Relaxed structures: amorphous La63Zr29Al8 oxide

A learned potential made each cell by melting and quenching, and DFT then relaxed it at 0 K.

A cell of the glass, with its volume free (Al3La23O61Zr11), relaxed in r2SCAN+rVV10:
98
Lattice="11.4822 0 0 0 11.4822 0 0 0 11.4822" pbc="T T T"
O 5.193 8.386 0.003
La 7.434 9.274 0.073
Zr 5.126 1.484 0.166
La 3.25 9.871 0.203
La 8.565 2.056 0.27
Zr 10.739 8.074 0.442
O 1.668 0.864 0.473
La 2.692 4.719 0.701
O 6.461 11.474 0.755
O 6.568 2.928 0.897
O 4.945 5.306 0.897
O 11.111 6.116 1.076
O 8.865 7.627 1.094
O 4.08 0.262 1.527
O 4.131 2.788 1.803
Zr 9.07 5.598 1.835
O 1.329 3.136 2.035
O 9.188 0.931 2.056
O 0.149 8.653 2.198
Zr 2.524 1.41 2.367
O 9.706 3.684 2.372
Zr 5.746 4.006 2.441
O 7.164 5.55 2.404
La 5.2 7.215 2.354
O 4.029 9.204 2.376
O 2.386 6.324 2.517
O 6.827 9.141 2.466
La 10.896 11.016 2.452
Zr 5.655 10.787 2.655
Al 11.333 3.383 2.982
Zr 0.475 6.806 3.082
O 1.589 11.312 3.151
O 9.845 6.558 3.533
O 6.798 0.495 3.784
O 4.747 5.202 3.784
O 0.358 4.828 3.876
O 11.088 1.951 3.988
O 6.522 3.202 4.13
La 8.623 1.993 4.201
La 8.388 8.404 4.182
O 4.326 11.142 4.185
O 2.871 2.176 4.316
La 2.71 9.468 4.282
O 9.97 10.205 4.436
La 2.695 4.478 4.505
O 6.209 7.331 4.726
O 0.893 7.63 4.871
La 5.157 1.46 5.158
La 1.005 1.527 5.825
O 8.727 4.096 5.756
La 6.269 5.113 5.769
La 10.795 5.483 6.037
O 1.636 10.729 5.987
Al 5.787 8.338 6.128
O 7.178 9.44 6.126
O 9.563 7.538 6.232
O 4.143 8.942 6.191
La 11.181 9.276 6.245
O 1.317 3.812 6.272
O 4.351 3.913 6.481
O 7.457 1.775 6.707
O 10.466 2.021 7.165
O 5.214 0.29 7.274
O 6.135 7.215 7.475
Zr 8.581 3.28 7.594
O 0.919 6.074 7.722
La 3.247 10.579 7.726
La 7.471 11.03 7.681
O 2.612 1.55 8.032
O 6.808 4.088 8.196
La 2.415 4.365 8.2
O 9.5 5.162 8.151
O 9.65 9.882 8.234
La 5.108 2.321 8.332
La 8.511 7.57 8.301
O 0.941 9.423 8.28
Al 10.939 1.96 8.842
O 6.818 9.406 9.219
La 1.784 7.469 9.301
O 4.187 6.094 9.397
Zr 5.294 7.767 9.425
O 3.631 8.972 9.377
O 0.189 0.493 9.484
O 9.443 2.553 9.531
O 0.709 3.052 9.48
Zr 11.08 10.051 9.648
O 10.551 7.56 9.907
Zr 2.135 1.524 10.117
O 6.444 1.778 10.076
La 10.697 5.01 10.121
O 7.091 6.9 10.158
O 3.828 0.303 10.257
O 3.628 2.954 10.433
O 1.518 5.468 10.435
La 6.467 4.805 10.549
O 1.001 9.091 11.011
O 8.729 4.637 11.448
O 9.904 9.994 11.419

A cell of the glass, with its volume free (Al3La25O64Zr11), relaxed in r2SCAN+rVV10:
103
Lattice="11.7118 0 0 0 11.7118 0 0 0 11.7118" pbc="T T T"
Zr 5.353 2.022 0.221
O 10.746 5.859 0.329
La 2.1 0.752 0.515
O 5.682 7.148 0.458
La 4.323 9.363 0.529
O 2.655 7.683 0.654
Zr 9.51 1.791 1.051
O 11.571 2.01 1.135
O 8.438 8.53 1.092
O 4.524 0.269 1.16
O 7.129 1.79 1.4
O 7.943 5.622 1.654
O 4.417 3.133 1.848
Zr 6.983 7.502 1.925
La 7.324 11.049 1.925
Zr 10.111 5.203 2.128
La 10.667 8.747 2.08
O 5.922 9.209 2.217
O 2.994 5.712 2.318
Al 2.5 7.398 2.38
O 9.28 3.341 2.563
La 6.75 3.889 2.61
O 9.295 0.602 2.772
O 2.033 0.405 2.896
Al 3.569 4.237 2.979
O 0.079 4.588 2.983
O 0.937 7.757 3.057
O 3.403 8.766 3.094
O 9.982 6.788 3.348
La 4.221 0.965 3.386
La 0.389 2.316 3.5
O 8.81 9.641 3.472
O 11.493 10.432 3.469
O 2.582 3.065 3.813
O 6.667 7.182 3.924
O 6.164 11.336 3.874
O 4.896 4.692 4.022
La 1.793 9.957 4.376
Zr 9.851 11.134 4.413
La 5.327 9.147 4.59
O 7.642 4.594 4.699
O 5.948 2.068 4.926
La 8.565 2.454 4.864
La 0.445 6.061 4.886
O 10.762 1.209 5.138
La 8.729 7.866 5.145
O 4.143 11.208 5.414
Zr 6.021 5.697 5.45
O 8.222 0.157 5.623
O 10.996 3.913 5.791
Zr 5.98 0.452 6.027
La 3.402 3.323 6.045
O 1.146 8.431 5.965
O 10.086 9.802 6.035
O 2.223 5.305 6.078
O 4.956 7.342 6.234
O 7.19 9.453 6.258
O 10.492 6.986 6.444
O 7.544 6.462 6.73
O 1.411 1.834 6.763
O 5.247 4.527 6.837
Zr 11.16 2.227 6.99
O 8.954 2.735 7.002
Zr 8.559 10.59 7.336
O 4.778 1.478 7.447
La 9.353 5.048 7.422
Zr 11.514 8.582 7.415
O 7.166 0.363 7.919
O 10.208 0.561 8.104
La 2.685 6.051 8.206
La 6.152 7.582 8.233
O 3.053 3.611 8.393
O 1.155 10.021 8.508
La 2.695 1.261 8.643
O 9.963 9.563 8.618
O 10.88 3.461 8.705
O 0.431 7.14 8.662
O 7.197 9.753 8.836
La 5.407 3.542 8.89
O 7.744 4.109 9.016
O 4.079 10.741 9.104
La 8.674 1.973 9.287
O 4.868 5.841 9.4
Al 2.634 9.745 9.455
Zr 5.975 11.276 9.484
O 8.098 7.056 9.636
O 3.092 8.089 9.647
La 11.307 11.146 9.977
O 0.88 1.414 10.215
O 6.358 1.438 10.228
O 1.823 5.325 10.586
La 8.617 9.046 10.577
O 3.64 2.006 10.837
La 0.138 3.659 10.755
La 0.771 7.429 10.924
La 7.924 5.246 10.982
O 2.173 10.467 11.059
O 9.34 0.354 11.296
O 9.418 3.278 11.341
O 6.347 10.377 11.251
O 5.898 4.001 11.494
O 10.937 9.212 11.461
La 3.963 5.626 11.573

A cell of the glass, with its volume free (Al3La23O61Zr11), relaxed in r2SCAN+rVV10:
98
Lattice="11.5124 0 0 0 11.5124 0 0 0 11.5124" pbc="T T T"
O 1.464 7.266 0.019
O 9.654 7.317 0.043
O 0.914 4.257 0.145
O 11.035 1.073 0.229
La 8.442 0.393 0.301
O 3.665 1.512 0.286
O 6.863 4.858 0.331
Zr 11.022 5.839 0.306
O 5.983 10.792 0.403
O 9.634 4.519 0.902
O 6.371 7.368 0.97
La 2.919 3.714 1.12
Zr 5.311 9.088 1.101
O 3.231 9.334 1.143
La 2.025 0.073 1.358
Zr 7.951 5.401 2.028
La 9.879 8.686 1.992
O 8.373 10.316 1.982
La 5.562 1.443 2.058
O 11.453 6.626 2.173
O 8.432 1.585 2.311
La 2.066 7.623 2.328
O 1.433 2.108 2.363
La 10.576 2.569 2.585
O 0.589 9.664 2.585
O 2.915 5.461 2.796
O 3.743 0.333 2.935
O 8.507 7.057 2.977
O 4.276 3.144 3.056
O 5.474 9.176 3.092
O 9.121 4.424 3.482
O 6.381 5.284 3.489
La 8.365 11.454 4.021
O 10.686 0.569 4.078
Zr 4.354 4.897 4.161
La 11.007 5.793 4.284
O 6.169 0.731 4.368
La 2.512 1.889 4.39
La 6.564 7.635 4.49
O 9.662 9.407 4.527
Zr 0.183 10.364 4.455
O 0.31 3.659 4.619
O 4.21 6.904 4.668
La 4.386 10.497 4.801
O 1.983 11.076 4.877
O 0.487 8.034 5
La 7.836 4.524 5.47
O 2.963 4.199 5.635
O 5.639 3.523 5.713
O 8.245 2.439 6.001
O 9.582 6.479 5.982
O 6.12 9.366 6.123
Zr 6.232 1.604 6.277
La 2.443 7.222 6.273
O 4.254 0.87 6.418
Zr 10.238 8.51 6.371
O 1.109 1.649 6.487
O 6.491 6.3 6.512
O 7.77 0.129 6.63
Zr 1.046 3.637 6.594
O 3.276 9.332 6.616
O 11.324 10.269 6.584
O 0.623 5.698 6.772
Al 7.216 10.138 7.248
La 9.908 1.224 7.278
O 8.61 9.121 7.366
La 1.949 11.157 7.466
O 10.74 3.535 7.578
La 4.335 3.941 7.714
Zr 10.364 5.645 7.875
O 3.759 6.199 7.941
O 8.414 5.174 8.206
Al 6.892 6.045 8.16
O 5.987 2.173 8.333
O 10.547 7.642 8.253
La 4.765 8.637 8.329
O 2.028 3.649 8.493
O 6.459 10.278 8.824
O 2.107 8.091 8.859
O 0.221 0.573 9.018
O 5.937 4.94 9.161
O 6.74 7.331 9.345
O 3.446 10.439 9.446
O 9.3 1.961 9.468
La 2.097 5.852 9.632
O 11.09 5.347 9.744
La 8.835 8.479 9.684
La 5.118 0.524 9.989
La 11.489 2.816 9.972
La 7.549 3.396 9.954
O 9.737 10.375 10.529
Al 11.228 11.287 10.505
Zr 2.43 8.953 10.613
O 4.429 8.035 10.733
Zr 5.616 6.227 10.916
O 3.893 5.219 11.069
O 1.025 10.295 11.062
O 6.632 1.812 11.304

A cell of the glass, with its volume free (Al3La25O64Zr11), relaxed in r2SCAN+rVV10:
103
Lattice="11.661 0 0 0 11.661 0 0 0 11.661" pbc="T T T"
O 10.109 9.302 0.162
La 0.831 1.258 0.439
La 10.95 4.741 0.363
La 3.517 10.51 0.46
Zr 7.8 2.539 0.551
O 1.396 6.172 0.573
O 9.921 2.594 0.859
La 8.081 10.807 0.978
Zr 5.668 5.479 1.329
O 9.072 5.869 1.435
O 5.688 10.919 1.471
O 0.859 8.989 1.566
O 2.127 0.026 1.756
O 7.695 8.499 1.803
Al 10.783 9.213 1.821
O 6.455 3.663 1.916
Zr 2.394 7.549 1.891
O 0.953 2.812 2.038
O 3.962 6.226 2.138
O 7.795 1.23 2.191
O 3.58 9.137 2.434
O 10.176 10.702 2.537
La 5.332 1.255 2.6
O 10.359 7.922 3.016
O 6.539 6.135 3.103
Zr 8.458 6.932 3.075
La 10.052 1.527 3.316
La 5.794 9.296 3.385
La 1.893 10.509 3.658
O 1.763 7.358 3.763
O 3.37 1.412 3.896
Zr 1.643 2.612 3.998
O 0.559 0.808 4.124
O 1.849 4.61 4.274
O 5.998 11.461 4.297
La 6.907 4.091 4.362
O 11.11 3.357 4.479
La 11.642 5.94 4.524
O 7.835 8.361 4.465
La 3.626 6.019 4.63
O 8.971 5.591 4.708
O 4.691 4.084 4.823
La 9.879 9.501 4.889
O 8.522 2.592 5.026
O 9.753 0.089 5.248
O 5.139 7.835 5.194
O 3.566 10.072 5.403
O 0.451 9.999 5.529
La 7.567 0.494 6.118
La 4.014 0.604 6.139
O 5.883 2.27 6.13
Zr 9.839 3.76 6.098
O 1.865 2.113 6.155
O 11.288 7.589 6.274
Al 4.243 8.79 6.368
La 0.13 0.557 6.461
La 7.181 7.541 6.535
O 11.473 4.924 6.714
O 6.231 5.221 6.844
O 8.498 9.539 6.829
O 2.832 7.779 6.91
Zr 4.89 3.777 6.956
O 3.139 4.962 7.104
Zr 0.985 8.855 7.051
O 10.599 2.35 7.267
O 5.755 11.519 7.434
O 1.9 10.742 7.647
O 5.382 8.605 7.689
O 8.892 4.439 7.862
La 1.262 3.447 8.086
Al 2.993 6.423 8.054
O 8.476 0.436 8.367
La 10.547 6.211 8.445
O 3.52 1.76 8.542
O 11.37 9.005 8.613
O 5.49 3.416 8.931
O 8.213 7.288 8.879
La 9.092 9.916 8.892
O 1.598 6.602 9.134
O 0.637 1.298 9.235
Zr 2.351 0.146 9.301
La 6.973 5.147 9.264
O 4.252 6.379 9.289
La 9.661 2.378 9.401
La 6.247 0.358 9.545
O 11.175 4.114 9.784
La 5.242 8.489 9.93
O 4.209 10.66 9.857
O 2.432 4.018 10.088
Zr 4.127 2.821 10.426
O 7.248 9.805 10.436
O 8.212 3.912 10.736
O 10.596 6.725 10.719
La 0.626 8.468 10.775
O 1.456 10.691 10.765
Zr 2.89 5.818 10.856
O 8.244 0.929 11.042
O 2.992 1.297 11.136
O 5.758 2.004 11.438
O 6.325 6.547 11.411
La 8.53 7.498 11.425
O 3.157 7.998 11.424
O 4.374 4.57 11.62

A cell of the glass, with its volume free (Al3La23O61Zr11), relaxed in r2SCAN+rVV10:
98
Lattice="11.376 0 0 0 11.376 0 0 0 11.376" pbc="T T T"
O 7.397 0.594 0.03
La 0.495 5.471 0.001
La 8.007 5.538 0.106
O 5.717 6.165 0.57
Zr 5.291 8.304 0.633
O 7.159 8.985 0.632
La 2.433 2.8 0.68
O 3.055 5.136 0.747
O 10.004 9.75 0.745
O 1.186 9.929 0.814
O 10.106 4.337 0.906
O 4.077 10.031 0.882
O 7.317 3.305 1.104
O 0.486 7.42 1.071
O 4.594 1.711 1.26
O 2.146 0.644 1.581
O 10.039 1.023 1.699
O 8.21 6.234 2.215
La 7.781 11.052 2.163
La 9.63 7.956 2.294
La 2.363 8.193 2.265
Zr 11.366 10.948 2.336
O 0.864 3.731 2.47
O 4.857 7.786 2.471
Zr 4.004 0.144 2.609
Al 10.607 4.443 2.662
La 4.627 5.384 2.661
Al 7.58 3.331 2.837
O 5.774 10.83 3.182
O 9.207 3.706 3.434
O 0.496 9.104 3.433
O 10.689 6.018 3.507
O 7.432 1.721 3.592
O 3.259 9.886 3.643
O 9.55 10.49 3.574
O 6.531 4.372 3.826
O 0.536 0.717 3.947
O 2.943 6.602 4.006
O 7.652 8.208 4.233
O 3.545 1.181 4.264
O 3.902 3.853 4.321
La 9.705 1.551 4.55
La 1.746 2.871 4.597
La 5.348 8.95 4.609
La 8.345 5.94 4.668
La 5.573 2.29 5.137
La 0.599 7.294 5.242
La 2.055 10.798 5.426
O 11.021 3.117 5.513
La 8.831 9.516 5.811
O 9.8 7.454 5.909
La 4.015 5.48 6.028
O 6.557 10.347 6.104
O 5.42 7.317 6.372
O 0.599 9.488 6.63
O 9.599 0.288 6.673
O 2.266 6.97 6.831
O 2.31 4.01 6.89
O 3.833 9.881 6.859
O 5.603 3.895 6.995
O 1.509 1.214 7.071
O 4.776 1.19 7.067
O 8.293 2.643 7.065
O 11.297 5.501 7.195
O 7.794 5.856 7.152
La 10.798 3.249 7.72
Zr 5.487 10.822 7.714
Al 8.566 1.087 7.874
Zr 6.459 7.299 8.034
O 8.067 8.444 8.097
Zr 7.265 4.098 8.166
Zr 1.655 5.516 8.195
La 0.162 11.092 8.276
La 3.208 2.288 8.39
La 9.83 6.868 8.369
O 7.314 0.087 8.527
La 3.113 8.376 8.512
O 3.695 5.881 8.664
O 5.552 8.964 8.97
O 9.811 1.327 9.146
O 9.233 4.542 9.176
O 10.296 9.384 9.31
O 6.354 5.76 9.416
O 0.863 7.008 9.519
O 1.258 4.053 9.592
O 1.686 9.812 9.737
O 7.043 2.867 9.781
O 4.542 0.464 9.873
La 8.155 9.888 10.108
O 1.887 1.293 10.249
O 4.322 3.381 10.408
Zr 4.397 5.504 10.531
O 3.794 7.557 10.804
Zr 5.747 1.772 10.918
O 9.739 7.148 10.904
Zr 0.021 8.736 10.896
Zr 2.632 11.009 11.101
La 9.187 2.278 11.26

A cell of the glass, with its volume free (Al3La23O61Zr11), relaxed in r2SCAN+rVV10:
98
Lattice="11.3214 0 0 0 11.3214 0 0 0 11.3214" pbc="T T T"
O 5.203 5.865 0.135
La 8.08 1.313 0.323
La 1.32 1.586 0.356
La 11.198 4.597 0.398
La 3.706 4.028 0.516
La 3.212 7.61 0.508
La 11.136 9.633 0.766
O 10.265 2.418 0.869
La 7.137 4.677 0.85
La 6.731 9.446 0.931
O 9.218 5.832 1.012
O 3.733 1.642 1.308
O 6.05 0.405 1.469
O 1.587 3.722 1.822
O 9.008 10.924 1.844
O 1.835 8.837 1.919
O 0.799 0.161 1.995
O 4.843 8.638 1.951
O 5.293 3.874 2.25
O 7.652 2.665 2.3
O 3.455 6.036 2.293
La 3.299 10.679 2.377
O 0.456 6.366 2.528
O 7.812 8.182 2.638
Zr 5.419 1.884 2.72
O 10.55 8.764 2.949
La 10.393 1.683 3.114
Zr 1.936 5.132 3.255
La 9.563 6.559 3.306
La 5.434 6.732 3.327
Zr 8.893 9.861 3.541
Zr 1.167 8.363 3.741
O 7.61 5.201 3.807
Al 7.649 3.433 3.937
O 4.308 0.755 3.998
O 7.179 10.755 4.235
O 2.101 9.986 4.439
O 0.718 2.037 4.627
O 6.249 2.604 4.653
O 2.947 4.037 4.657
O 0.48 4.729 4.739
O 9.986 11.111 4.731
O 8.96 2.614 4.751
O 2.225 6.93 4.761
O 5.197 8.48 4.953
O 11.094 7.932 5.292
Al 6.627 9.431 5.274
O 8.209 8.501 5.38
Al 1.527 3.325 5.508
O 5.161 5.902 5.544
La 0.73 0.102 5.796
La 7.79 1.065 6.082
La 4.692 3.695 6.147
Zr 0.672 6.204 6.175
La 4.081 0.063 6.268
O 9.899 5.765 6.407
O 2.7 2.201 6.46
La 7.584 6.115 6.484
Zr 4.053 7.471 6.532
O 6.174 10.497 6.621
Zr 10.016 8.687 6.918
O 7.737 3.889 7.102
O 3.379 9.282 7.056
O 1.103 4.103 7.19
O 2.453 6.372 7.324
O 8.842 10.492 7.399
O 11.294 1.578 7.493
O 0.09 10.039 7.617
O 5.771 1.888 7.679
O 5.768 7.502 7.686
La 10.123 3.77 7.936
O 0.129 7.428 7.883
O 8.599 7.75 8.016
O 2.789 0.445 8.374
Zr 1.838 2.326 8.4
O 5.217 4.689 8.39
La 7.043 9.515 8.603
Zr 6.774 3.287 8.822
La 10.147 0.228 9.047
La 2.105 9.658 9.055
O 8.569 2.189 9.156
Zr 1.448 6.42 9.234
Zr 5.528 6.41 9.503
O 3.609 7.297 9.479
O 10.874 5.463 9.566
O 7.471 5.244 9.734
O 0.369 2.771 9.776
O 3.093 2.598 9.974
La 9.196 7.128 10.143
O 6.793 11.069 10.279
La 4.65 0.791 10.436
O 6.741 7.911 10.37
O 0.607 11.072 10.417
O 1.004 7.972 10.484
O 9.334 9.456 10.457
O 6.274 2.818 10.833
O 2.022 5.417 10.881
O 3.512 10.214 11.062
